Relaxed structures from a DFT study of these cases, among others:
- a top Zr atom (originally bonded to 6 F) carrying 1 acac (the surface has 1 F fewer) on β-ZrF4(-111)
- a top Zr atom (originally bonded to 6 F) carrying 2 acac (the surface has 2 F fewer) on β-ZrF4(-111)
- the reaction Zr(acac)* + F* + Hacac(g) → Zr(acac)2* + HF(g) at a top Zr atom (originally bonded to 6 F) on β-ZrF4(-111)
- the etch reaction ZrF4(s) + 2 Hacac(g) → ZrF2(acac)2(g) + 2 HF(g) of bulk ZrF4 (C2/c)
- the reaction Zr(acac)* + F* + Sn(acac)2(g) → Zr(acac)2* + SnF(acac)(g) at a top Zr atom (originally bonded to 6 F) on β-ZrF4(-111)
- the reaction Zr* + 4 F* + 2 Sn(acac)2(g) → Zr vacancy + ZrF2(acac)2(g) + 2 SnF(acac)(g) at a top Zr atom (originally bonded to 6 F) on β-ZrF4(-111)
- the reaction Zr* + 4 F* + 2 Hacac(g) → Zr vacancy + ZrF2(acac)2(g) + 2 HF(g) at a top Zr atom (originally bonded to 6 F) on β-ZrF4(-111)
- the reaction Zr(acac)2* + 2 F* → Zr vacancy + ZrF2(acac)2(g) at a top Zr atom (originally bonded to 6 F) on β-ZrF4(-111)

They can include metastable forms and reference structures, such as a clean host or a free molecule. Learned potentials proposed many of the starting structures, and made any amorphous part.

A slab (C10F106H14O4Zr27), relaxed in r2SCAN+rVV10 with the first 40 atoms held:
161
Lattice="12.5928 0 0 -5.6259 14.2797 0 0 0 30" pbc="T T F"
F 6.562 5.092 6
F 6.148 13.282 6.018
F -0.37 8.184 6.238
F 1.135 10.67 6.421
F 6.27 8.835 6.526
F -0.159 4.394 6.559
F 0.443 13.901 6.705
F 3.51 0.959 6.776
F 0.489 1.557 6.794
F 4.364 11.042 6.801
F -3.847 11.376 6.829
F 8.179 2.036 6.931
F 2.119 6.652 6.933
F -2.265 6.295 7.135
F 5.268 2.695 7.272
Zr 12.093 0.12 7.498
Zr 0.02 9.569 7.461
F -1.667 10.677 7.642
F 10.385 1.208 7.726
Zr 5.885 4.556 7.659
F 4.163 5.598 7.713
Zr 5.387 9.849 7.846
Zr 4.942 0.502 7.925
Zr -1.109 5.087 8.024
F 9.955 3.728 8.215
F 3.912 8.376 8.154
F -2.123 13.208 8.306
F -4.617 13.315 8.34
F 6.993 10.913 8.529
F 7.528 3.866 8.616
F 1.436 8.527 8.563
Zr -3.421 11.593 8.655
F 5.202 13.104 8.728
Zr 8.681 2.07 8.759
F 0.542 6.084 8.799
Zr 2.582 6.747 8.757
F -1.248 8.412 8.835
F 6.688 1.378 8.873
F 6.454 6.139 8.859
F 0.396 10.797 9.154
F 6.288 8.6 9.313
F 8.814 0.085 9.45
F -3.432 9.6 9.359
F 0.06 13.385 9.418
F -0.156 1.029 9.507
F 3.948 1.606 9.527
F -0.35 3.635 9.453
F 5 4.003 9.545
F 4.377 10.822 9.519
F 2.633 4.784 9.641
F -1.978 6.071 9.758
F 4.321 6.825 10.074
F 8.275 7.255 10.093
F -1.775 11.539 10.181
F 2.136 12.136 10.191
F 10.332 2.112 10.289
Zr 4.062 12.668 10.348
Zr -2.449 8.003 10.381
F -4.311 12.053 10.586
F 1.645 2.656 10.654
Zr 6.238 7.157 10.703
F 7.885 2.589 10.793
Zr 3.615 3.197 10.779
F 1.854 7.236 10.819
Zr 0.132 11.907 10.839
Zr -0.352 2.326 11.097
F -0.522 7.858 11.116
F 5.909 12.864 11.138
F 6.791 5.186 11.201
F 0.787 9.91 11.434
F 5.593 9.022 11.546
F 5.566 2.866 11.589
F -0.884 4.237 11.787
F -2.521 9.388 11.771
F -0.438 13.714 11.782
F 0.315 0.504 11.901
F 3.578 14.006 11.893
F 9.197 4.254 11.992
F 4.007 11.324 11.96
F 3.577 4.706 12.083
F -2.663 6.761 12.11
F 3.482 1.72 12.186
F 3.091 8.939 12.214
F -3.077 13.618 12.3
F 5.074 6.71 12.426
F 7.444 7.528 12.359
Zr 7.241 3.631 12.451
Zr 1.01 8.142 12.479
F -0.948 11.375 12.545
F 1.471 12.073 12.54
Zr -5.014 12.785 12.484
F 10.862 1.904 12.718
F -3.781 11.165 12.989
F 0.776 2.697 13.097
F -0.198 6.542 13.149
F 6.253 11.188 13.082
Zr 4.71 9.73 13.232
Zr -1.98 5.184 13.283
F 8.114 2.005 13.378
F 2.297 6.719 13.43
Zr 4.159 0.063 13.519
F -0.78 8.903 13.546
F 5.6 4.269 13.643
F 5.558 13.659 13.603
F 7.841 5.319 13.66
Zr 9.676 0.613 13.78
F 5.535 1.411 13.798
F 9.066 8.833 14.023
F 1.539 9.595 13.975
Zr -2.144 10.428 13.992
Zr 4.077 5.79 14.051
F 6.43 8.963 14.218
F 2.888 4.082 14.328
F -0.458 4.435 14.337
F -4.696 13.156 14.31
F 9.766 3.842 14.405
F 4.102 8.157 14.355
F -2.121 12.542 14.404
F 2.801 13.424 14.408
Zr 7.786 7.316 14.459
F 3.601 10.932 14.458
F 0.23 13.282 14.466
Zr 1.51 11.661 14.584
F 2.98 1.005 14.697
F 9.779 6.5 14.659
F 5.97 6.468 14.806
F -0.287 10.866 15.059
Zr 1.088 3.25 15.166
F 9.889 1.198 15.562
O 0.443 1.302 15.551
H 0.364 8.016 15.826
F -2.664 10.343 15.812
O 1.282 5.239 15.943
F 3.851 5.914 15.914
H 6.222 13.341 15.87
F 7.902 7.569 16.323
H 1.978 7.572 16.421
F 1.926 11.777 16.424
C 0.562 0.577 16.599
C 0.504 6.034 16.561
C 0.91 7.473 16.605
O 2.431 2.77 16.665
O -0.399 3.341 16.681
C 6.522 13.78 16.815
H 9.615 3.385 17.152
C -1.079 4.293 17.204
C -0.694 5.627 17.16
H 5.64 14.24 17.272
C 2.487 1.811 17.516
H 6.9 13.009 17.483
C 1.568 0.77 17.553
H -1.313 6.37 17.642
H 0.639 7.932 17.555
H 4.558 1.796 17.91
C 10.259 3.868 17.89
H 1.654 0.043 18.346
H 9.737 4.701 18.354
C 3.627 1.878 18.476
H 10.498 3.114 18.642
H 3.638 2.855 18.961
H 3.588 1.088 19.222

A slab (C10F106H14O4Zr27), relaxed in r2SCAN+rVV10 with the first 40 atoms held:
161
Lattice="12.5928 0 0 -5.6259 14.2797 0 0 0 30" pbc="T T F"
F 6.562 5.092 6
F 6.148 13.282 6.018
F -0.37 8.184 6.238
F 1.135 10.67 6.421
F 6.27 8.835 6.526
F -0.159 4.394 6.559
F 0.443 13.901 6.705
F 3.51 0.959 6.776
F 0.489 1.557 6.794
F 4.364 11.042 6.801
F -3.847 11.376 6.829
F 8.179 2.036 6.931
F 2.119 6.652 6.933
F -2.265 6.295 7.135
F 5.268 2.695 7.272
Zr 12.093 0.12 7.498
Zr 0.02 9.569 7.461
F -1.667 10.677 7.642
F 10.385 1.208 7.726
Zr 5.885 4.556 7.659
F 4.163 5.598 7.713
Zr 5.387 9.849 7.846
Zr 4.942 0.502 7.925
Zr -1.109 5.087 8.024
F 9.955 3.728 8.215
F 3.912 8.376 8.154
F -2.123 13.208 8.306
F -4.617 13.315 8.34
F 6.993 10.913 8.529
F 7.528 3.866 8.616
F 1.436 8.527 8.563
Zr -3.421 11.593 8.655
F 5.202 13.104 8.728
Zr 8.681 2.07 8.759
F 0.542 6.084 8.799
Zr 2.582 6.747 8.757
F -1.248 8.412 8.835
F 6.688 1.378 8.873
F 6.454 6.139 8.859
F 0.396 10.797 9.154
F 6.265 8.58 9.339
F 8.803 0.078 9.436
F 3.846 1.689 9.42
F -3.422 9.608 9.372
F -0.057 1.037 9.49
F -0.394 3.677 9.519
F 4.387 10.811 9.513
F 0.013 13.455 9.521
F 5.016 4.037 9.566
F 2.636 4.769 9.661
F -1.957 6.065 9.788
F 4.327 6.807 10.08
F 8.299 7.269 10.094
F 10.337 2.02 10.208
F -1.77 11.541 10.181
F 2.13 12.145 10.182
Zr -2.435 8.016 10.392
Zr 4.068 12.66 10.356
F -4.295 12.082 10.604
F 8.03 2.791 10.691
Zr 6.257 7.098 10.722
Zr 3.657 3.185 10.802
F 1.866 7.24 10.809
Zr 0.129 11.918 10.86
Zr -0.435 2.283 11.039
F 1.586 2.787 11.002
F -0.512 7.798 11.184
F 5.943 12.942 11.158
F 6.921 5.175 11.287
F 0.821 9.882 11.406
F 5.62 2.869 11.571
F 5.612 8.983 11.586
F -2.515 9.405 11.785
F 4.046 11.289 11.934
F 3.638 13.926 11.871
F 0.324 0.647 12.026
F 3.594 1.591 12.02
F -0.533 13.641 11.957
F -0.541 4.098 12.084
F 9.442 4.225 12.096
F -2.668 6.823 12.132
F 3.558 4.632 12.189
F 3.101 8.941 12.21
F 5.08 6.652 12.427
F 7.449 7.508 12.377
F -3.131 13.635 12.389
Zr 7.359 3.493 12.518
Zr 1.086 8.169 12.486
F -0.926 11.276 12.528
F 1.472 12.049 12.524
Zr -5.028 12.818 12.53
F 7.679 1.376 12.64
F 10.789 1.967 12.648
F -3.817 11.176 13.052
F 6.238 11.25 13.138
F -0.14 6.395 13.241
Zr 4.75 9.742 13.248
Zr -1.851 5.284 13.268
F 2.345 6.707 13.409
F -0.734 8.828 13.541
F 5.756 4.261 13.62
Zr 4.092 0.1 13.663
Zr 9.421 0.791 13.74
F 8.029 5.334 13.719
F 5.376 13.89 13.682
F 5.408 1.5 13.861
F 9.099 8.794 14.024
F 1.566 9.599 13.974
Zr -2.127 10.387 13.974
F 8.563 2.897 14.093
Zr 4.13 5.74 14.073
F 2.564 1.388 14.208
F 6.483 8.949 14.229
F 4.154 8.185 14.336
F 3.605 10.954 14.442
F -2.141 12.496 14.388
F -4.832 13.262 14.353
F 2.726 13.445 14.384
F 3.177 3.969 14.528
Zr 7.823 7.281 14.465
F 0.22 13.284 14.466
Zr 1.535 11.685 14.58
F -1.535 4.08 14.693
F 9.899 6.51 14.687
F 5.98 6.414 14.851
F -0.272 10.858 15.015
F 9.716 1.142 15.586
F -2.617 10.307 15.805
O 4.004 0.528 15.919
F 3.597 6.086 15.851
Zr 2.85 2.444 16.059
O 4.921 3.097 16.188
H 7.125 4.231 16.284
F 7.943 7.465 16.335
O 1.239 1.129 16.418
O 1.32 3.789 16.403
F 1.915 11.793 16.432
H 6.225 13.731 16.355
H -0.329 5.718 16.568
C 5.927 2.525 16.702
H -1.03 12.43 16.691
C 4.962 0.25 16.785
H 8.059 2.798 16.814
C 7.138 3.366 16.944
C 0.116 1.263 17.006
C 0.194 3.714 17.035
C 5.934 1.169 17.109
C 6.35 14.277 17.293
C -0.416 2.512 17.358
C -0.414 5.024 17.404
C -0.74 13.19 17.413
H 6.765 0.832 17.714
H -1.455 4.927 17.704
H 11.006 0.171 17.751
H 11.209 2.54 17.837
H 0.18 12.913 17.92
H 6.969 13.654 17.942
F 3.114 2.307 17.953
H 7.101 3.732 17.975
H -1.552 13.24 18.149
H 0.159 5.453 18.231

A slab (C10F106H14O4Zr27), relaxed in r2SCAN+rVV10 with the first 40 atoms held:
161
Lattice="12.5928 0 0 -5.6259 14.2797 0 0 0 30" pbc="T T F"
F 6.562 5.092 6
F 6.148 13.282 6.018
F -0.37 8.184 6.238
F 1.135 10.67 6.421
F 6.27 8.835 6.526
F -0.159 4.394 6.559
F 0.443 13.901 6.705
F 3.51 0.959 6.776
F 0.489 1.557 6.794
F 4.364 11.042 6.801
F -3.847 11.376 6.829
F 8.179 2.036 6.931
F 2.119 6.652 6.933
F -2.265 6.295 7.135
F 5.268 2.695 7.272
Zr 12.093 0.12 7.498
Zr 0.02 9.569 7.461
F -1.667 10.677 7.642
F 10.385 1.208 7.726
Zr 5.885 4.556 7.659
F 4.163 5.598 7.713
Zr 5.387 9.849 7.846
Zr 4.942 0.502 7.925
Zr -1.109 5.087 8.024
F 9.955 3.728 8.215
F 3.912 8.376 8.154
F -2.123 13.208 8.306
F -4.617 13.315 8.34
F 6.993 10.913 8.529
F 7.528 3.866 8.616
F 1.436 8.527 8.563
Zr -3.421 11.593 8.655
F 5.202 13.104 8.728
Zr 8.681 2.07 8.759
F 0.542 6.084 8.799
Zr 2.582 6.747 8.757
F -1.248 8.412 8.835
F 6.688 1.378 8.873
F 6.454 6.139 8.859
F 0.396 10.797 9.154
F 6.264 8.595 9.346
F 8.795 0.084 9.446
F -0.323 3.643 9.426
F -3.404 9.602 9.407
F -0.11 1.016 9.466
F 3.955 1.579 9.512
F 5.03 3.977 9.547
F 4.371 10.826 9.519
F 0.04 13.428 9.475
F 2.642 4.765 9.606
F -1.973 6.079 9.757
F 10.354 2.116 10.15
F 4.325 6.812 10.091
F 8.28 7.274 10.159
F -1.774 11.533 10.167
F 2.129 12.145 10.18
Zr -2.418 7.988 10.421
Zr 4.056 12.686 10.371
F 1.675 2.61 10.566
F -4.272 12.04 10.613
Zr 3.629 3.168 10.733
Zr 6.229 7.149 10.736
F 7.967 2.657 10.793
F 1.864 7.245 10.825
Zr 0.115 11.921 10.834
Zr -0.359 2.307 11.025
F -0.483 7.915 11.148
F 5.939 12.635 11.102
F 6.757 5.177 11.248
F 0.821 9.957 11.432
F 5.609 2.801 11.607
F 5.654 8.986 11.627
F 0.119 0.41 11.849
F -0.813 4.265 11.768
F -0.566 13.759 11.847
F -2.566 9.338 11.864
F 3.756 14.074 11.878
F 3.636 4.75 11.96
F 3.965 11.319 11.981
F 3.49 1.715 12.139
F -2.498 6.708 12.144
F 9.229 4.334 12.168
F 3.129 8.917 12.203
F -3.19 13.67 12.313
F 7.466 7.368 12.422
F 10.721 2.003 12.485
Zr 7.298 3.61 12.473
F 5.017 6.723 12.495
Zr 1.078 8.208 12.49
F -1.015 11.378 12.518
F 1.407 12.17 12.486
Zr 7.519 12.744 12.507
F 0.73 2.564 12.884
F -3.777 11.174 13.081
F -0.082 6.559 13.207
F 6.292 11.113 13.161
Zr 4.693 9.764 13.281
F 8.136 2.01 13.395
Zr -1.725 5.163 13.368
F 2.39 6.781 13.432
Zr 4.047 0.095 13.523
F 5.529 4.169 13.636
F -0.729 8.905 13.576
F 5.488 13.452 13.602
Zr 9.915 0.715 13.872
F 7.73 5.167 13.87
Zr 4.002 5.574 13.947
F 1.582 9.727 13.92
Zr -2.126 10.392 14.001
F 2.715 4.007 14.063
F 5.167 1.516 14.164
F 9.077 8.746 14.174
F 6.443 8.849 14.242
F -4.772 13.249 14.319
F 2.832 13.515 14.263
F 2.545 1.23 14.435
F -0.075 4.389 14.408
F -2.162 12.648 14.436
F 0.215 13.396 14.389
F 10.087 3.76 14.452
Zr 7.729 7.21 14.503
F 3.622 11.075 14.471
Zr 1.565 11.823 14.546
F 11.809 1.439 14.603
F 9.758 6.378 14.643
F 4.025 8.466 14.564
F 5.803 6.401 14.846
Zr 0.96 2.578 15.035
F -0.271 10.98 14.961
F 9.436 1.164 15.654
F -2.631 10.423 15.826
O 3.486 5.802 15.864
O 1.069 0.959 16.377
O 2.224 3.505 16.447
F 7.783 7.351 16.393
F 1.87 11.942 16.41
O -0.415 3.132 16.565
H 7.487 12.679 16.685
H 9.607 3.428 17.089
C 3.587 5.949 17.139
H 3.703 8.059 17.139
C 0.221 0.424 17.173
C 11.435 2.432 17.335
H 5.247 7.25 17.257
C 11.688 1.093 17.645
C 4.212 7.215 17.609
C -5.095 13.304 17.582
C 2.531 3.761 17.65
C 10.265 3.151 17.916
C 3.158 4.967 18.021
H -4.076 13.251 17.973
H 11.001 0.572 18.294
H 6.795 12.919 18.317
H 2.648 1.787 18.403
H 10.599 4.077 18.388
H 9.715 2.54 18.627
C 2.22 2.746 18.701
H 4.187 7.31 18.692
H 1.139 2.599 18.755
H 3.332 5.135 19.073
H 2.6 3.036 19.677

A slab (C10F106H14O4Zr27), relaxed in r2SCAN+rVV10 with the first 40 atoms held:
161
Lattice="12.5928 0 0 -5.6259 14.2797 0 0 0 30" pbc="T T F"
F 6.562 5.092 6
F 6.148 13.282 6.018
F -0.37 8.184 6.238
F 1.135 10.67 6.421
F 6.27 8.835 6.526
F -0.159 4.394 6.559
F 0.443 13.901 6.705
F 3.51 0.959 6.776
F 0.489 1.557 6.794
F 4.364 11.042 6.801
F -3.847 11.376 6.829
F 8.179 2.036 6.931
F 2.119 6.652 6.933
F -2.265 6.295 7.135
F 5.268 2.695 7.272
Zr 12.093 0.12 7.498
Zr 0.02 9.569 7.461
F -1.667 10.677 7.642
F 10.385 1.208 7.726
Zr 5.885 4.556 7.659
F 4.163 5.598 7.713
Zr 5.387 9.849 7.846
Zr 4.942 0.502 7.925
Zr -1.109 5.087 8.024
F 9.955 3.728 8.215
F 3.912 8.376 8.154
F -2.123 13.208 8.306
F -4.617 13.315 8.34
F 6.993 10.913 8.529
F 7.528 3.866 8.616
F 1.436 8.527 8.563
Zr -3.421 11.593 8.655
F 5.202 13.104 8.728
Zr 8.681 2.07 8.759
F 0.542 6.084 8.799
Zr 2.582 6.747 8.757
F -1.248 8.412 8.835
F 6.688 1.378 8.873
F 6.454 6.139 8.859
F 0.396 10.797 9.154
F 6.28 8.594 9.319
F -3.392 9.619 9.419
F 0.06 13.404 9.431
F 8.818 0.093 9.454
F -0.086 1.024 9.486
F 3.872 1.65 9.483
F -0.362 3.666 9.495
F 4.407 10.84 9.532
F 5.008 4.008 9.555
F 2.649 4.777 9.668
F -1.944 6.074 9.776
F 4.345 6.816 10.083
F 10.338 2.087 10.213
F 8.305 7.282 10.157
F -1.761 11.564 10.189
F 2.156 12.153 10.173
Zr -2.39 7.992 10.442
Zr 4.08 12.69 10.364
F -4.329 12.057 10.596
Zr 6.251 7.161 10.727
F 7.958 2.619 10.799
Zr 3.651 3.195 10.813
F 1.918 7.286 10.766
Zr 0.156 11.908 10.833
F 1.604 2.788 10.944
Zr -0.4 2.289 11.037
F -0.442 8.037 11.077
F 6.793 5.196 11.2
F 5.932 13.024 11.161
F 0.922 9.988 11.424
F 5.601 2.88 11.597
F 5.717 9.025 11.597
F -2.533 9.385 11.849
F -0.425 13.724 11.801
F 3.556 14.018 11.909
F 0.429 0.625 11.981
F -0.676 4.072 12.048
F 4.064 11.376 11.952
F 3.546 1.637 12.114
F 9.215 4.33 12.15
F 3.498 4.642 12.198
F -2.426 6.756 12.185
F 3.195 8.982 12.173
F -3.04 13.562 12.261
F 7.479 7.368 12.421
Zr 1.134 8.198 12.445
Zr 7.325 3.691 12.469
F 5.057 6.716 12.459
F -0.927 11.345 12.529
F 1.479 12.136 12.536
Zr -4.986 12.826 12.508
F 10.875 1.803 12.608
F 0.1 6.448 12.825
F -3.776 11.182 13.059
F 6.305 11.253 13.091
Zr 4.772 9.789 13.251
F 2.448 6.816 13.379
Zr 4.177 0.006 13.5
F 8.119 2.05 13.457
Zr -1.602 5.279 13.522
F -0.692 8.821 13.538
F 5.623 4.252 13.625
F 5.554 13.677 13.642
Zr 9.679 0.633 13.796
F 5.426 1.422 13.897
F 7.786 5.197 13.893
F 1.616 9.644 13.949
Zr -2.115 10.359 13.969
F 0.905 2.815 14.061
Zr 4.086 5.729 14.073
F 9.111 8.75 14.08
F 6.508 8.95 14.186
F -4.706 13.276 14.325
F 2.724 0.981 14.441
F 10.299 3.67 14.352
F 3.632 11.067 14.419
F -2.106 12.538 14.398
F 2.756 13.494 14.41
Zr 7.771 7.254 14.517
F 4.126 8.427 14.463
F 0.226 13.292 14.459
F 3.194 3.994 14.635
Zr 1.542 11.681 14.577
F 9.698 6.42 14.703
F 5.872 6.463 14.898
F -0.465 5.45 15.026
F -0.266 10.853 15.001
F 9.918 1.128 15.601
Zr 1.912 2.527 15.743
F 3.449 6.263 15.775
F -2.659 10.368 15.781
H 6.518 1.986 15.909
O 3.938 2.04 16.389
F 7.822 7.54 16.38
F 1.905 11.84 16.423
O 0.016 2.806 16.573
O 1.584 0.732 16.742
C 6.219 2.129 16.95
H 10.151 3.382 16.94
H -4.609 12.473 16.861
C 4.842 2.716 16.973
O 2.276 3.959 17.221
C 0.64 0.189 17.424
H 6.192 1.134 17.402
C -0.759 2.184 17.372
H 6.947 2.748 17.469
C 4.598 3.928 17.632
C 12.087 0.879 17.805
C 10.628 2.942 17.816
C 3.32 4.464 17.772
C -4.763 13.039 17.782
H 5.421 4.429 18.121
H 2.458 6.368 18.091
H 7.003 12.617 18.347
H 11.347 0.377 18.41
H 9.926 2.314 18.358
H -3.838 12.95 18.356
H 10.954 3.766 18.456
C 3.075 5.655 18.635
H 4.001 6.129 18.952
H 2.513 5.337 19.517

A slab (C10F106H14O4Zr27), relaxed in r2SCAN+rVV10 with the first 40 atoms held:
161
Lattice="12.5928 0 0 -5.6259 14.2797 0 0 0 30" pbc="T T F"
F 6.562 5.092 6
F 6.148 13.282 6.018
F -0.37 8.184 6.238
F 1.135 10.67 6.421
F 6.27 8.835 6.526
F -0.159 4.394 6.559
F 0.443 13.901 6.705
F 3.51 0.959 6.776
F 0.489 1.557 6.794
F 4.364 11.042 6.801
F -3.847 11.376 6.829
F 8.179 2.036 6.931
F 2.119 6.652 6.933
F -2.265 6.295 7.135
F 5.268 2.695 7.272
Zr 12.093 0.12 7.498
Zr 0.02 9.569 7.461
F -1.667 10.677 7.642
F 10.385 1.208 7.726
Zr 5.885 4.556 7.659
F 4.163 5.598 7.713
Zr 5.387 9.849 7.846
Zr 4.942 0.502 7.925
Zr -1.109 5.087 8.024
F 9.955 3.728 8.215
F 3.912 8.376 8.154
F -2.123 13.208 8.306
F -4.617 13.315 8.34
F 6.993 10.913 8.529
F 7.528 3.866 8.616
F 1.436 8.527 8.563
Zr -3.421 11.593 8.655
F 5.202 13.104 8.728
Zr 8.681 2.07 8.759
F 0.542 6.084 8.799
Zr 2.582 6.747 8.757
F -1.248 8.412 8.835
F 6.688 1.378 8.873
F 6.454 6.139 8.859
F 0.396 10.797 9.154
F -0.205 3.622 9.319
F 6.286 8.592 9.31
F -3.393 9.618 9.432
F 0.099 13.37 9.395
F 8.818 0.094 9.451
F -0.277 0.834 9.508
F 4.855 3.95 9.548
F 4.444 10.85 9.554
F 4.172 1.497 9.666
F 2.554 4.809 9.721
F 1.827 2.165 9.838
F -1.943 6.089 9.776
F 4.335 6.828 10.08
F 8.303 7.284 10.147
F 10.405 2.213 10.21
F -1.75 11.564 10.179
F 2.188 12.13 10.16
Zr -2.396 8.004 10.436
Zr 4.101 12.722 10.374
F -4.3 12.03 10.628
Zr 6.245 7.163 10.708
F 7.942 2.58 10.776
Zr 3.421 3.093 10.764
F 1.894 7.3 10.794
Zr 0.17 11.93 10.805
Zr -0.122 2.307 10.863
F -0.456 7.99 11.112
F 6.683 5.179 11.183
F 5.966 12.949 11.164
F 0.864 9.986 11.451
F 5.562 2.808 11.635
F 5.764 9.045 11.599
F -0.871 4.143 11.742
F 0.664 0.537 11.826
F -0.363 13.816 11.769
F 1.457 3.233 11.856
F -2.507 9.398 11.871
F 3.694 14.14 11.871
F 9.124 4.41 11.992
F 4.054 11.389 11.983
F 3.484 1.597 12.217
F 3.599 4.608 12.175
F -2.485 6.769 12.16
F 3.217 8.967 12.17
F -2.948 13.453 12.28
Zr 7.248 3.633 12.395
F 5.034 6.779 12.449
F 7.483 7.324 12.406
F 11.272 1.764 12.51
Zr 1.116 8.192 12.472
F -0.967 11.47 12.523
F 1.491 12.186 12.476
Zr -4.991 12.83 12.507
F -0.04 6.487 13.007
F 6.307 11.265 13.15
Zr 4.787 9.785 13.245
F -3.77 11.178 13.153
Zr -1.768 5.092 13.286
F 7.937 1.937 13.355
F 2.426 6.781 13.368
Zr -1.454 14.223 13.455
F 5.651 4.241 13.632
F -0.651 8.892 13.563
F 5.598 13.787 13.606
Zr 9.817 0.906 13.708
F 7.811 5.155 13.857
F 1.68 9.726 13.908
F 10.015 3.254 13.969
Zr 4.108 5.693 13.976
Zr -2.062 10.382 13.963
F -3.412 8.709 14.147
F 6.55 8.902 14.178
F 5.158 1.566 14.285
F -4.647 13.376 14.294
F 0.293 13.433 14.333
F 2.887 13.619 14.28
Zr 7.818 7.206 14.477
F 4.13 8.453 14.486
F 3.71 11.103 14.463
Zr 1.693 11.816 14.505
F -2.078 12.58 14.484
F 9.768 6.28 14.646
F 2.898 0.939 14.694
F 3.417 3.809 14.66
F -0.566 4.65 14.678
F 5.877 6.453 14.821
F -0.153 11.004 14.898
F 10.085 1.1 15.57
F 3.458 6.11 15.711
H 8.457 3.649 15.833
F -2.473 10.338 15.813
Zr 4.027 2.307 16.017
H -0.137 0.371 16.238
O 6.032 2.851 16.336
F 7.869 7.333 16.367
F 1.9 12.028 16.375
O 4.497 0.533 16.95
O 2.203 1.889 16.943
C 8.149 3.728 16.876
H -0.713 12.125 16.887
C 6.664 3.77 16.976
C 0.172 0.725 17.227
C 1.657 0.766 17.224
H 8.617 4.598 17.334
H -0.247 1.717 17.376
H 8.509 2.818 17.364
O 3.874 3.818 17.436
C -1.845 13.825 17.403
C -3.225 13.89 17.501
C 6.015 4.742 17.734
C -1.089 12.608 17.791
H -3.756 13.003 17.811
C 4.637 4.725 17.934
H 12.374 0.017 17.957
H 3.28 6.315 18.109
H 6.603 5.523 18.193
H -1.71 11.894 18.326
H -0.218 12.89 18.383
C 3.956 5.758 18.76
H 4.662 6.441 19.226
H 3.345 5.268 19.52
